Relaxed point defects in Cu2CdSnS4 (I-42m)

Each is one defect in a periodic cell, named by the atoms that it adds and removes. Nearby atoms may have rearranged, and its site needn't be the most stable one. Unless it was free, the lattice is the bulk crystal's, which may come from another functional.

One Cu vacancy (Cd6Cu11S24Sn6, charge -1), relaxed in r2SCAN:
47
Lattice="2.791 -8.3731 -5.4411 2.791 8.3731 -5.4411 8.3731 -2.791 5.4411" pbc="T T T"
Cu 5.58 -2.783 -8.17
Cu 8.36 0.013 -8.129
S 6.941 -4.245 -6.977
S 9.816 -1.345 -6.962
S 6.896 1.339 -6.994
S 4.255 4.246 -6.988
S 4.216 -1.368 -6.947
Cd 8.372 -2.796 -5.45
Sn 5.612 0.004 -5.479
Cd 2.841 2.816 -5.485
Cd 8.315 2.752 -5.485
Sn 5.544 5.579 -5.47
Sn 5.577 -5.552 -5.424
Cd 2.819 -2.84 -5.394
Cd 13.917 -2.739 -5.4
Sn 11.169 -0.028 -5.407
S 6.93 -6.939 -3.926
S 4.251 -4.262 -3.899
S 9.8 -4.255 -3.911
S 6.934 -1.348 -3.925
S 12.495 -1.322 -3.887
S 4.248 1.337 -3.941
S 9.806 1.37 -3.935
S 6.93 4.256 -3.944
S 4.234 6.945 -3.931
Cu 5.592 -2.812 -2.755
Cu 11.169 -2.797 -2.754
Cu 8.357 -5.605 -2.697
Cu 2.797 0.003 -2.725
Cu 8.377 0.007 -2.734
Cu 5.598 2.788 -2.75
Cu 11.167 2.784 -2.686
S 9.721 -7.043 -1.497
S 7.022 -4.144 -1.507
S 4.148 -1.45 -1.524
S 9.725 -1.445 -1.522
S 1.456 1.443 -1.504
S 7.031 1.447 -1.519
S 9.721 4.154 -1.515
Sn 8.384 -2.798 -0.001
Cd 5.578 -0.003 -0.008
Sn 8.38 2.797 0.003
S 9.722 -4.141 1.529
S 7.034 -1.441 1.514
S 9.727 1.431 1.51
Cu 5.579 -2.782 2.717
Cu 8.382 -0.005 2.732

One Cd vacancy (Cd5Cu12S24Sn6, charge -2), relaxed in r2SCAN:
47
Lattice="2.791 -8.3731 -5.4411 2.791 8.3731 -5.4411 8.3731 -2.791 5.4411" pbc="T T T"
Cu 5.618 -2.764 -8.238
Cu 8.339 -0.056 -8.22
Cu 5.55 2.763 -8.216
S 6.913 -4.235 -6.965
S 4.232 -1.361 -6.97
S 9.823 -1.33 -6.96
S 6.942 1.341 -6.974
S 4.261 4.236 -6.959
Sn 5.516 -5.653 -5.513
Cd 8.388 -2.807 -5.469
Sn 5.576 0.006 -5.461
Sn 11.23 -0.074 -5.378
Cd 8.366 2.786 -5.431
Sn 5.506 5.647 -5.38
S 12.607 -1.43 -3.999
S 4.141 7.022 -4.012
S 6.911 -6.916 -3.927
S 4.251 -4.247 -3.94
S 9.833 -4.243 -3.938
S 6.932 -1.345 -3.939
S 4.219 1.332 -3.916
S 9.842 1.364 -3.922
S 6.938 4.257 -3.929
Cu 11.211 -2.749 -2.786
Cu 8.376 -5.586 -2.734
Cu 5.583 -2.796 -2.726
Cu 8.38 0.014 -2.731
Cu 5.582 2.801 -2.731
Cu 8.408 5.544 -2.657
Cu 2.743 0.041 -2.643
Cu 11.126 2.832 -2.643
S 9.707 -7.043 -1.511
S 7.033 -4.136 -1.514
S 4.135 -1.463 -1.502
S 9.728 -1.458 -1.531
S 7.023 1.447 -1.503
S 1.346 1.353 -1.426
S 9.819 4.242 -1.422
Sn 8.451 2.861 -0.068
Cd 11.157 -5.602 -0.005
Sn 8.377 -2.784 0.021
Cd 5.566 0.002 0.008
Cd 11.167 0.022 -0.01
S 9.73 -4.142 1.534
S 7.023 -1.436 1.535
S 9.698 1.442 1.508
Cu 8.435 -0.036 2.769

One Cd vacancy (Cd5Cu12S24Sn6, charge -1, atomic moments summing to 0.9 μB), relaxed in r2SCAN:
47
Lattice="2.791 -8.3731 -5.4411 2.791 8.3731 -5.4411 8.3731 -2.791 5.4411" pbc="T T T"
Cu 5.623 -2.762 -8.236
Cu 8.347 -0.06 -8.218
Cu 5.537 2.758 -8.212
S 6.908 -4.24 -6.968
S 4.23 -1.365 -6.969
S 9.827 -1.338 -6.964
S 6.942 1.34 -6.971
S 4.253 4.236 -6.961
Sn 5.512 -5.655 -5.508
Cd 8.381 -2.809 -5.465
Sn 5.573 0.001 -5.461
Sn 11.235 -0.069 -5.384
Cd 8.37 2.789 -5.43
Sn 5.513 5.654 -5.388
S 12.603 -1.433 -3.999
S 4.146 7.017 -4.003
S 6.912 -6.915 -3.929
S 4.247 -4.252 -3.936
S 9.834 -4.243 -3.941
S 6.933 -1.344 -3.941
S 4.222 1.336 -3.92
S 9.845 1.362 -3.923
S 6.938 4.26 -3.929
Cu 11.214 -2.747 -2.781
Cu 8.38 -5.586 -2.734
Cu 5.581 -2.793 -2.729
Cu 8.38 0.02 -2.729
Cu 5.585 2.806 -2.73
Cu 8.417 5.537 -2.651
Cu 2.74 0.054 -2.645
Cu 11.122 2.835 -2.638
S 9.715 -7.042 -1.516
S 7.031 -4.137 -1.522
S 4.134 -1.454 -1.511
S 9.727 -1.456 -1.538
S 7.021 1.449 -1.51
S 1.331 1.341 -1.415
S 9.828 4.246 -1.41
Sn 8.446 2.856 -0.065
Cd 11.158 -5.6 0.003
Sn 8.379 -2.786 0.01
Cd 5.569 0.005 0.007
Cd 11.162 0.015 -0.008
S 9.726 -4.135 1.533
S 7.028 -1.44 1.528
S 9.699 1.443 1.507
Cu 8.437 -0.038 2.773

One Sn vacancy (Cd6Cu12S24Sn5, charge -4), relaxed in r2SCAN:
47
Lattice="2.791 -8.3731 -5.4411 2.791 8.3731 -5.4411 8.3731 -2.791 5.4411" pbc="T T T"
Cd 5.572 0.003 -10.775
Cu 5.497 -2.752 -8.086
Cu 8.316 0.058 -8.124
Cu 5.649 2.759 -8.112
S 6.944 -4.216 -6.96
S 9.811 -1.341 -6.98
S 4.341 -1.206 -6.955
S 6.824 1.242 -6.956
S 4.222 4.212 -6.954
Cd 2.978 -2.598 -5.556
Cd 8.199 2.606 -5.541
Sn 5.58 -5.531 -5.448
Cd 8.184 -2.608 -5.352
Sn 5.584 5.554 -5.437
Cd 2.965 2.595 -5.335
S 6.959 -6.93 -3.978
S 9.776 -4.18 -3.972
S 4.216 -4.203 -3.94
S 12.476 -1.301 -3.9
S 6.817 -1.237 -3.939
S 4.334 1.231 -3.917
S 9.804 1.354 -3.919
S 6.944 4.206 -3.913
S 4.253 6.895 -3.888
Cu 5.683 -2.78 -2.782
Cu 8.333 -0.068 -2.789
Cu 2.817 0.065 -2.766
Cu 5.521 2.743 -2.777
Cu 8.379 -5.563 -2.728
Cu 11.199 -2.833 -2.679
Cu 11.167 2.787 -2.719
S 4.126 -1.492 -1.552
S 7.065 1.461 -1.559
S 9.749 -6.985 -1.497
S 7.001 -4.192 -1.455
S 9.739 -1.435 -1.505
S 1.403 1.437 -1.466
S 9.73 4.145 -1.474
Cd 5.582 0.001 -0.108
Sn 8.36 -8.351 -0.016
Sn 8.407 -2.818 -0.029
Sn 8.349 2.775 0.039
S 9.728 -4.144 1.536
S 7.025 -1.439 1.477
S 9.761 1.412 1.477
Cu 5.581 -2.79 2.716
Cu 8.374 0.019 2.707

One Sn vacancy (Cd6Cu12S24Sn5, charge -3, atomic moments summing to 0.9 μB), loosely relaxed in r2SCAN:
47
Lattice="2.791 -8.3731 -5.4411 2.791 8.3731 -5.4411 8.3731 -2.791 5.4411" pbc="T T T"
Cd 5.58 0.005 -10.792
Cu 5.466 -2.745 -8.104
Cu 8.325 0.079 -8.127
Cu 5.664 2.746 -8.104
S 6.921 -4.193 -6.973
S 9.809 -1.336 -6.982
S 4.229 4.206 -6.956
S 4.331 -1.209 -6.943
S 6.817 1.226 -6.936
Cd 2.964 -2.617 -5.555
Cd 8.198 2.612 -5.543
Sn 5.584 -5.541 -5.448
Cd 8.192 -2.596 -5.372
Cd 2.969 2.594 -5.357
Sn 5.572 5.551 -5.426
S 6.961 -6.927 -3.975
S 9.769 -4.18 -3.979
S 4.215 -4.216 -3.944
S 12.486 -1.304 -3.908
S 6.822 -1.246 -3.902
S 4.341 1.243 -3.89
S 9.805 1.357 -3.925
S 6.941 4.209 -3.913
S 4.252 6.907 -3.886
Cu 5.672 -2.79 -2.78
Cu 8.342 -0.077 -2.773
Cu 2.825 0.065 -2.76
Cu 8.382 -5.559 -2.725
Cu 11.203 -2.847 -2.693
Cu 5.504 2.761 -2.75
S 9.744 -6.99 -1.503
S 6.995 -4.189 -1.468
S 4.119 -1.499 -1.536
S 9.747 -1.449 -1.517
S 1.415 1.438 -1.484
S 7.068 1.472 -1.538
S 9.738 4.151 -1.487
Cd 5.582 -0.003 -0.095
Sn 8.363 -8.354 -0.016
Sn 8.396 -2.821 -0.024
Sn 8.368 2.796 0.033
S 9.729 -4.146 1.525
S 7.028 -1.439 1.48
S 9.76 1.403 1.461
Cu 8.384 -5.591 2.723
Cu 5.58 -2.787 2.714
Cu 8.374 0.024 2.709

One interstitial S atom (Cd6Cu12S25Sn6, charge -2), loosely relaxed in r2SCAN:
49
Lattice="2.791 -8.3731 -5.4411 2.791 8.3731 -5.4411 8.3731 -2.791 5.4411" pbc="T T T"
Cu 5.452 -2.59 -8.393
Cu 8.378 -0.036 -8.077
S 6.552 -4.06 -7.074
S 4.247 4.269 -7.014
S 9.742 -1.447 -6.868
S 6.963 1.363 -6.895
S 4.368 -1.397 -6.815
Cd 8.54 -3.285 -5.452
Sn 11.19 -0.08 -5.461
Sn 5.587 -5.568 -5.432
Cd 2.881 2.765 -5.449
Sn 5.753 -0.078 -5.348
S 7.152 -1.55 -4.03
S 12.707 -1.339 -4.016
S 9.87 1.325 -3.969
S 6.874 4.219 -3.99
S 4.277 6.979 -3.992
S 4.257 -4.178 -3.905
S 4.289 1.25 -3.917
S 6.867 -6.835 -3.715
S 10.137 -4.328 -3.704
Cu 5.188 3.073 -2.965
Cu 8.786 -0.338 -2.908
Cu 11.609 -2.904 -2.807
Cu 2.866 -5.553 -2.697
Cu 5.669 -2.748 -2.722
Cu 2.774 -0.051 -2.74
Cu 8.455 -5.494 -2.636
Cu 8.262 5.402 -2.561
S 10.224 -1.637 -1.622
S 9.748 -7.038 -1.466
S 4.202 -1.402 -1.519
S 1.479 1.375 -1.478
S 9.618 3.879 -1.483
S 7.122 -4.008 -1.446
S 7.643 -0.022 -0.993
S 6.086 2.627 -0.965
Cd 11.093 5.429 -0.168
Sn 2.822 -2.762 -0.082
Sn 8.346 -2.322 -0.076
Cd 5.685 -5.507 -0.024
Sn 8.245 2.429 0.014
Cd 11.101 -5.504 0.078
Cd 5.472 0.02 0.259
S 9.63 -3.99 1.434
S 9.781 1.33 1.562
S 6.916 -1.576 1.843
Cu 8.413 -5.521 2.636
Cu 8.387 -0.072 2.789

One interstitial S atom (Cd6Cu12S25Sn6, charge -1, atomic moments summing to 0.8 μB), relaxed in r2SCAN:
49
Lattice="2.791 -8.3731 -5.4411 2.791 8.3731 -5.4411 8.3731 -2.791 5.4411" pbc="T T T"
Cu 5.501 -2.663 -8.274
Cu 8.353 -0.033 -8.091
S 6.702 -4.058 -6.991
S 4.241 4.271 -7.015
S 9.739 -1.425 -6.884
S 6.943 1.372 -6.911
S 4.338 -1.399 -6.833
Sn 5.599 -5.573 -5.386
Cd 8.486 -3.128 -5.389
Sn 5.692 -0.016 -5.362
S 7.053 -1.469 -3.986
S 12.693 -1.344 -4.026
S 9.876 1.318 -3.987
S 6.907 4.225 -3.98
S 4.259 6.96 -3.977
S 4.248 -4.173 -3.901
S 4.221 1.314 -3.943
S 10.044 -4.321 -3.796
S 6.868 -6.852 -3.706
Cu 11.585 -2.961 -2.879
Cu 8.804 -0.373 -2.932
Cu 5.287 3.049 -2.938
Cu 2.844 -5.549 -2.705
Cu 5.633 -2.752 -2.693
Cu 2.783 -0.014 -2.707
Cu 8.425 -5.491 -2.629
Cu 8.276 5.455 -2.577
S 10.201 -1.71 -1.674
S 9.756 -7.027 -1.481
S 4.187 -1.398 -1.501
S 1.484 1.415 -1.463
S 9.606 3.903 -1.509
S 7.112 -4.002 -1.449
S 7.852 0.004 -0.972
S 6.06 2.326 -0.999
Cd 11.117 5.429 -0.165
Sn 2.812 -2.774 -0.059
Cd 11.182 -0.008 -0.065
Sn 8.411 -8.444 -0.043
Cd 5.678 -5.521 -0.04
Sn 8.378 -2.407 -0.032
Sn 8.26 2.465 -0.012
Cd 11.085 -5.519 0.086
Cd 5.515 -0.012 0.219
S 9.652 -3.996 1.48
S 9.795 1.374 1.572
S 6.935 -1.538 1.819
Cu 8.399 -5.541 2.634
Cu 8.414 -0.039 2.77

One interstitial Cd atom (Cd7Cu12S24Sn6, charge +2), loosely relaxed in r2SCAN:
49
Lattice="2.791 -8.3731 -5.4411 2.791 8.3731 -5.4411 8.3731 -2.791 5.4411" pbc="T T T"
Cu 5.668 -2.682 -8.071
S 6.935 -4.204 -6.952
S 9.775 -1.306 -6.961
S 6.895 1.335 -6.974
S 4.241 4.245 -6.985
S 4.217 -1.345 -6.925
Sn 5.569 -5.546 -5.451
Cd 2.804 -2.849 -5.456
Cd 2.828 -8.292 -5.449
Cd 8.324 -2.711 -5.438
Sn 5.589 -0.003 -5.426
Sn 11.149 0.008 -5.439
Cd 8.318 2.725 -5.428
Cd 3.029 2.778 -5.407
Sn 5.556 5.586 -5.433
S 6.897 -6.89 -3.907
S 4.228 -4.243 -3.913
S 9.745 -4.131 -3.858
S 6.909 -1.328 -3.867
S 12.519 -1.316 -3.928
S 9.815 1.356 -3.9
S 6.913 4.227 -3.935
S 4.232 6.973 -3.94
S 4.244 1.286 -3.843
Cu 11.268 -2.812 -2.789
Cu 5.493 2.862 -2.797
Cu 5.561 -8.343 -2.734
Cu 2.788 -5.576 -2.724
Cu 8.36 -5.572 -2.732
Cu 5.584 -2.822 -2.744
Cu 2.764 -0.041 -2.685
Cu 8.363 0.026 -2.737
Cu 11.157 2.789 -2.715
Cu 8.23 5.545 -2.623
S 6.946 -4.221 -1.559
S 4.114 -1.508 -1.561
S 1.465 1.476 -1.562
S 9.778 4.235 -1.58
S 9.691 -7.015 -1.536
S 9.744 -1.55 -1.451
S 6.998 1.577 -1.467
Sn 8.343 -3.074 0.006
Cd 5.331 -0.005 -0.019
Cd 8.375 0.023 0.041
Sn 8.37 3.114 0.006
S 6.967 -1.553 1.483
S 9.758 1.611 1.498
S 9.765 -4.212 1.563
Cu 8.388 0.052 2.789

One interstitial Cd atom (Cd7Cu12S24Sn6, charge +1, atomic moments summing to 0.8 μB), relaxed in r2SCAN:
49
Lattice="2.791 -8.3731 -5.4411 2.791 8.3731 -5.4411 8.3731 -2.791 5.4411" pbc="T T T"
Cu 5.58 2.788 -8.163
Cu 5.707 -2.69 -8.042
S 9.77 -1.311 -6.957
S 6.903 1.338 -6.958
S 4.232 4.235 -6.993
S 6.966 -4.212 -6.913
S 4.228 -1.335 -6.95
Cd 2.804 -8.326 -5.464
Sn 5.583 -5.557 -5.441
Cd 8.368 -2.742 -5.403
Sn 5.587 -0.019 -5.43
Sn 11.151 -0.004 -5.437
Cd 8.309 2.728 -5.381
Cd 3.004 2.819 -5.36
Sn 5.538 5.577 -5.434
S 6.901 -6.908 -3.901
S 4.219 -4.249 -3.926
S 6.891 -1.365 -3.888
S 12.521 -1.329 -3.923
S 4.226 1.263 -3.872
S 9.817 1.336 -3.887
S 6.897 4.248 -3.917
S 4.234 6.974 -3.935
S 9.677 -4.089 -3.746
Cu 11.233 -2.784 -2.77
Cu 8.319 0.021 -2.755
Cu 5.457 2.86 -2.825
Cu 5.56 -8.344 -2.728
Cu 8.346 -5.597 -2.696
Cu 5.58 -2.844 -2.733
Cu 2.762 -0.057 -2.681
Cu 8.261 5.601 -2.667
S 9.837 4.311 -1.692
S 4.102 -1.535 -1.557
S 6.895 1.504 -1.575
S 9.706 -7.058 -1.547
S 6.933 -4.229 -1.511
S 1.487 1.444 -1.525
S 9.725 -1.498 -1.438
Cd 11.189 -5.644 -0.059
Cd 5.333 0.032 -0.086
Sn 8.352 -3.014 0.002
Cd 8.368 0.175 0.02
Sn 8.387 3.158 0.017
S 6.984 -1.495 1.448
S 9.786 -4.213 1.514
S 9.865 1.5 1.622
Cu 8.376 -5.58 2.707
Cu 8.418 0.006 2.764

One interstitial Sn atom (Cd6Cu12S24Sn7, charge +2), loosely relaxed in r2SCAN:
49
Lattice="2.791 -8.3731 -5.4411 2.791 8.3731 -5.4411 8.3731 -2.791 5.4411" pbc="T T T"
Cd 5.576 -0.045 -10.839
Cu 5.651 -2.751 -8.159
Cu 5.567 2.747 -8.11
S 4.259 -1.374 -6.961
S 9.882 -1.32 -6.992
S 6.969 1.337 -6.96
S 4.244 4.229 -6.991
Cd 8.323 -2.742 -5.568
Sn 5.53 -5.502 -5.526
Sn 5.612 0.007 -5.464
Cd 2.855 2.711 -5.541
Cd 8.402 2.709 -5.389
Sn 5.583 5.546 -5.449
Cd 3.013 -2.642 -5.207
Sn 11.065 -0.131 -5.224
S 6.843 -6.91 -4.008
S 9.861 -4.169 -3.994
S 6.919 -1.384 -3.953
S 4.243 -4.315 -3.858
S 4.26 1.344 -3.948
S 6.969 4.242 -3.939
S 4.298 6.944 -3.926
S 12.546 -1.425 -3.842
S 9.758 1.301 -3.778
Sn 9.686 -7.05 -3.214
Cu 7.907 -5.015 -3.228
Cu 5.52 -2.752 -2.779
Cu 2.79 0.072 -2.751
Cu 5.625 2.788 -2.8
Cu 5.609 -8.373 -2.695
Cu 11.163 -2.826 -2.662
Cu 8.29 -0.058 -2.69
S 4.058 -1.465 -1.587
S 9.698 -1.481 -1.552
S 6.986 1.425 -1.571
S 4.163 4.112 -1.602
S 9.777 4.177 -1.59
S 6.865 -4.081 -1.505
S 1.435 1.395 -1.488
S 9.408 -6.648 -0.845
Sn 8.42 2.808 -0.17
Sn 8.44 -2.926 -0.079
Cd 5.518 -0.1 -0.146
S 7.076 -1.543 1.417
S 9.86 1.514 1.425
S 9.729 -4.102 1.594
Cu 8.93 -0.397 2.191
Cu 8.392 -5.592 2.701
Cu 5.596 -2.79 2.703

One interstitial Sn atom (Cd6Cu12S24Sn7, charge +1, atomic moments summing to 0.7 μB), loosely relaxed in r2SCAN:
49
Lattice="2.791 -8.3731 -5.4411 2.791 8.3731 -5.4411 8.3731 -2.791 5.4411" pbc="T T T"
Cu 5.661 -2.747 -8.164
Cu 5.595 2.757 -8.112
S 4.253 -1.37 -6.988
S 9.903 -1.308 -7.018
S 6.968 1.331 -6.957
S 4.264 4.239 -7.004
Cd 8.31 -2.694 -5.616
Cd 2.887 2.686 -5.585
Sn 5.568 -5.511 -5.508
Sn 5.598 -0.006 -5.462
Cd 8.403 2.711 -5.386
Sn 5.587 5.553 -5.445
Cd 2.989 -2.669 -5.259
Sn 11.069 -0.111 -5.242
S 6.889 -6.912 -3.987
S 9.774 -3.975 -3.996
S 6.907 -1.39 -3.964
S 4.247 1.333 -3.954
S 4.237 -4.296 -3.878
S 12.568 -1.394 -3.86
S 6.978 4.255 -3.933
S 4.303 6.96 -3.932
S 9.752 1.297 -3.77
Sn 9.687 -7.105 -3.254
Cu 7.963 -5.02 -3.194
Cu 5.503 -2.741 -2.781
Cu 2.765 0.078 -2.752
Cu 5.621 2.789 -2.813
Cu 5.619 -8.361 -2.699
Cu 11.181 -2.785 -2.667
Cu 8.281 -0.069 -2.699
Cu 11.155 2.79 -2.712
S 4.055 -1.448 -1.577
S 6.971 1.415 -1.607
S 4.176 4.113 -1.609
S 6.838 -4.079 -1.517
S 9.682 -1.478 -1.542
S 1.433 1.397 -1.461
S 9.712 4.093 -1.51
S 9.341 -6.593 -0.88
Cd 5.553 -0.097 -0.163
Sn 8.431 -2.951 -0.07
Sn 8.323 2.74 0.001
Cd 11.128 5.51 0.017
S 7.088 -1.552 1.432
S 10.001 1.425 1.429
S 9.743 -4.138 1.601
Cu 8.953 -0.401 2.2
Cu 5.635 -2.819 2.737

S in place of one Cu atom (Cd6Cu11S25Sn6, charge +1), loosely relaxed in r2SCAN:
48
Lattice="2.791 -8.3731 -5.4411 2.791 8.3731 -5.4411 8.3731 -2.791 5.4411" pbc="T T T"
Cu 5.567 -2.843 -8.137
S 9.842 -1.481 -6.991
S 4.205 -1.402 -6.962
S 4.17 4.478 -7.007
S 6.876 -4.291 -6.926
S 7.168 1.046 -6.871
Sn 5.594 -0.079 -5.455
Sn 5.491 -5.636 -5.432
Cd 8.378 -2.856 -5.448
Cd 13.882 -2.783 -5.45
Sn 11.129 -0.107 -5.444
Cd 8.337 2.767 -5.437
S 4.258 1.349 -3.977
S 9.824 1.32 -3.957
S 6.87 -6.917 -3.886
S 9.777 -4.336 -3.927
S 6.988 -1.36 -3.932
S 12.416 -1.448 -3.94
S 6.879 4.214 -3.923
S 4.157 6.918 -3.92
S 4.253 -3.961 -3.821
Cu 5.692 -8.554 -2.805
Cu 11.111 -2.893 -2.761
Cu 8.34 -5.637 -2.679
Cu 2.807 0.034 -2.745
Cu 8.388 0.007 -2.739
Cu 5.559 2.787 -2.697
Cu 5.72 -2.671 -2.64
S 3.158 -4.975 -2.264
S 9.721 -1.468 -1.571
S 9.719 4.105 -1.557
S 9.69 -7.107 -1.522
S 7.028 -4.161 -1.491
S 4.169 -1.368 -1.508
S 1.4 1.409 -1.548
S 7.028 1.435 -1.549
Cd 10.997 -5.537 -0.079
Cd 11.156 -0.058 -0.056
Sn 8.342 -2.742 -0.025
Cd 5.587 0.089 0.026
Sn 8.377 2.761 -0.022
Sn 2.846 -2.665 0.059
S 9.706 -4.061 1.507
S 6.996 -1.424 1.503
S 9.756 1.408 1.474
Cu 8.304 -5.528 2.594
Cu 5.609 -2.855 2.657
Cu 8.386 -0.009 2.685

Cu in place of one S atom (Cd6Cu13S23Sn6, charge +1), relaxed in r2SCAN:
48
Lattice="2.791 -8.3731 -5.4411 2.791 8.3731 -5.4411 8.3731 -2.791 5.4411" pbc="T T T"
Cu 5.547 -2.789 -8.099
Cu 7.033 1.447 -7.465
S 6.933 -4.248 -6.944
S 9.816 -1.41 -6.888
S 4.297 -1.317 -6.885
S 4.165 4.233 -6.915
Sn 5.783 0.2 -5.591
Sn 5.576 -5.616 -5.478
Cd 8.32 2.741 -5.469
Cd 2.842 -2.754 -5.394
Cd 2.754 2.731 -5.365
Cd 8.311 -2.816 -5.345
S 4.294 1.324 -3.954
S 4.278 -4.293 -3.851
S 9.834 -4.223 -3.876
S 12.49 -1.394 -3.895
S 6.889 -1.288 -3.941
S 9.777 1.336 -3.92
S 6.919 4.217 -3.929
S 4.215 6.917 -3.889
S 6.928 -6.888 -3.849
Cu 5.854 -8.604 -2.957
Cu 2.553 -5.347 -2.958
Cu 2.822 -0.007 -2.781
Cu 8.423 -5.554 -2.663
Cu 5.601 -2.747 -2.73
Cu 8.346 -0.015 -2.702
Cu 5.574 2.783 -2.722
Cu 11.129 2.782 -2.729
Cu 8.352 5.551 -2.704
Cu 11.181 -2.826 -2.604
S 1.45 1.407 -1.55
S 9.755 -7.025 -1.478
S 6.982 -4.149 -1.521
S 9.694 -1.457 -1.495
S 4.131 -1.437 -1.522
S 7.003 1.437 -1.497
S 9.704 4.116 -1.501
Sn 8.374 -8.359 0.012
Sn 2.793 -2.796 -0.011
Sn 8.348 -2.805 0.016
Cd 5.581 -0.012 0.022
Sn 8.352 2.777 0.03
S 9.7 -4.151 1.537
S 7.006 -1.457 1.549
S 9.715 1.449 1.548
Cu 8.367 -0.007 2.724
Cd 8.368 -2.805 5.418

Cu in place of one S atom (Cd6Cu13S23Sn6, charge -1), relaxed in r2SCAN:
48
Lattice="2.791 -8.3731 -5.4411 2.791 8.3731 -5.4411 8.3731 -2.791 5.4411" pbc="T T T"
S 6.859 -1.125 -9.05
Cu 5.532 -2.737 -8.026
Cu 6.514 0.91 -7.782
S 6.963 -4.238 -6.991
S 9.898 -1.463 -6.966
S 4.127 4.341 -6.931
S 4.135 -1.46 -6.726
Cd 7.976 2.366 -5.961
Sn 5.596 -5.59 -5.485
Sn 5.684 0.086 -5.536
Cd 8.362 -2.761 -5.432
Sn 5.553 5.655 -5.261
Sn 11.207 -0.078 -5.23
S 9.595 1.472 -4.085
S 7.052 4.039 -4.106
S 7.032 -6.864 -3.939
S 4.307 -4.22 -3.887
S 9.846 -4.172 -3.884
S 6.913 -1.324 -3.919
S 4.252 1.327 -3.947
S 12.873 -1.572 -3.548
Cu 5.967 -8.501 -2.894
Cu 2.636 -5.228 -2.856
Cu 2.806 -0.035 -2.78
Cu 8.373 0.052 -2.77
Cu 11.004 2.744 -2.813
Cu 5.624 2.809 -2.801
Cu 8.333 5.453 -2.849
Cu 8.423 -5.507 -2.652
Cu 5.639 -2.765 -2.687
Cu 11.209 -2.822 -2.543
S 1.456 1.441 -1.579
S 9.677 -7.072 -1.507
S 6.94 -4.211 -1.494
S 4.12 -1.467 -1.539
S 9.686 -1.434 -1.527
S 7.017 1.463 -1.49
S 9.693 4.131 -1.496
Cd 5.586 -0.05 -0.067
Sn 8.317 -2.831 -0.032
Cd 11.16 -0.019 0.004
Sn 8.356 2.799 0.043
Cd 11.015 -5.679 0.092
S 7.009 -1.455 1.505
S 9.749 1.474 1.538
S 9.636 -4.134 1.558
Cu 8.348 0.02 2.703
Cd 8.367 -2.784 5.362

Cu in place of one S atom (Cd6Cu13S23Sn6, charge -3), relaxed in r2SCAN:
48
Lattice="2.791 -8.3731 -5.4411 2.791 8.3731 -5.4411 8.3731 -2.791 5.4411" pbc="T T T"
S 6.936 -0.99 -8.972
Cu 5.55 -2.66 -8.083
Cu 6.435 0.981 -7.753
S 6.965 -4.195 -7.047
S 9.888 -1.442 -7.038
S 4.184 4.265 -6.954
S 4.041 -1.517 -6.762
Cd 8.146 2.198 -6.219
Sn 5.637 -5.568 -5.501
Cd 8.312 -2.68 -5.481
Sn 5.506 0.17 -5.525
Cd 2.823 8.326 -5.453
Cd 2.835 2.784 -5.41
Sn 11.163 -0.129 -5.229
Sn 5.521 5.506 -5.088
S 7.183 3.843 -4.178
S 7.118 -6.87 -4.051
S 9.627 1.47 -4.072
S 4.36 -4.152 -3.94
S 9.827 -4.131 -3.947
S 6.872 -1.302 -3.939
S 4.102 1.332 -3.775
S 12.846 -1.542 -3.575
Cu 2.688 -5.19 -2.953
Cu 8.292 5.396 -2.889
Cu 8.38 0.023 -2.802
Cu 11.05 2.706 -2.77
Cu 5.638 2.796 -2.827
Cu 8.441 -5.528 -2.704
Cu 5.922 -8.15 -2.583
Cu 11.188 -2.826 -2.573
Cu 5.639 -2.732 -2.646
Cu 2.735 -0.107 -2.613
S 9.632 -7.104 -1.506
S 7.044 -4.16 -1.514
S 9.716 -1.392 -1.52
S 7.039 1.436 -1.503
S 1.398 1.469 -1.517
S 9.718 4.129 -1.492
S 4.062 -1.56 -1.439
Cd 5.593 -0.115 -0.112
Sn 8.374 -2.82 -0.033
Sn 8.346 2.808 0.021
Cd 10.978 -5.718 0.08
S 7.017 -1.487 1.503
S 9.735 1.498 1.532
S 9.642 -4.151 1.573
Cu 8.329 0.022 2.696

Cu in place of one S atom (Cd6Cu13S23Sn6, charge -2, atomic moments summing to 0.7 μB), relaxed in r2SCAN:
48
Lattice="2.791 -8.3731 -5.4411 2.791 8.3731 -5.4411 8.3731 -2.791 5.4411" pbc="T T T"
S 6.902 -1.074 -9.002
Cu 5.53 -2.702 -8.047
Cu 6.468 0.931 -7.775
S 6.965 -4.221 -7.026
S 9.891 -1.455 -6.988
S 4.156 4.311 -6.944
S 4.071 -1.486 -6.747
Cd 8.076 2.239 -6.147
Sn 5.616 -5.568 -5.491
Cd 8.333 -2.73 -5.453
Sn 5.593 0.102 -5.524
Cd 2.817 2.784 -5.424
Sn 11.178 -0.102 -5.218
Sn 5.561 5.579 -5.178
S 7.138 3.934 -4.153
S 9.597 1.478 -4.088
S 7.078 -6.856 -3.998
S 4.326 -4.185 -3.915
S 9.839 -4.154 -3.919
S 6.894 -1.322 -3.924
S 4.177 1.323 -3.866
S 12.855 -1.555 -3.573
Cu 2.663 -5.222 -2.892
Cu 8.316 5.425 -2.869
Cu 8.372 0.043 -2.794
Cu 11.018 2.723 -2.796
Cu 5.635 2.808 -2.834
Cu 5.949 -8.281 -2.684
Cu 8.44 -5.514 -2.684
Cu 5.64 -2.757 -2.662
Cu 2.765 -0.058 -2.68
Cu 11.191 -2.817 -2.569
S 9.647 -7.094 -1.499
S 7 -4.184 -1.503
S 4.097 -1.507 -1.494
S 9.7 -1.404 -1.525
S 1.425 1.463 -1.541
S 7.027 1.457 -1.499
S 9.707 4.133 -1.492
Cd 5.593 -0.073 -0.089
Sn 8.349 -2.82 -0.032
Cd 0.027 -0.031 -0.039
Sn 8.355 2.802 0.031
Cd 10.987 -5.698 0.091
S 7.011 -1.469 1.505
S 9.738 1.481 1.535
S 9.636 -4.137 1.571
Cu 8.334 0.024 2.7
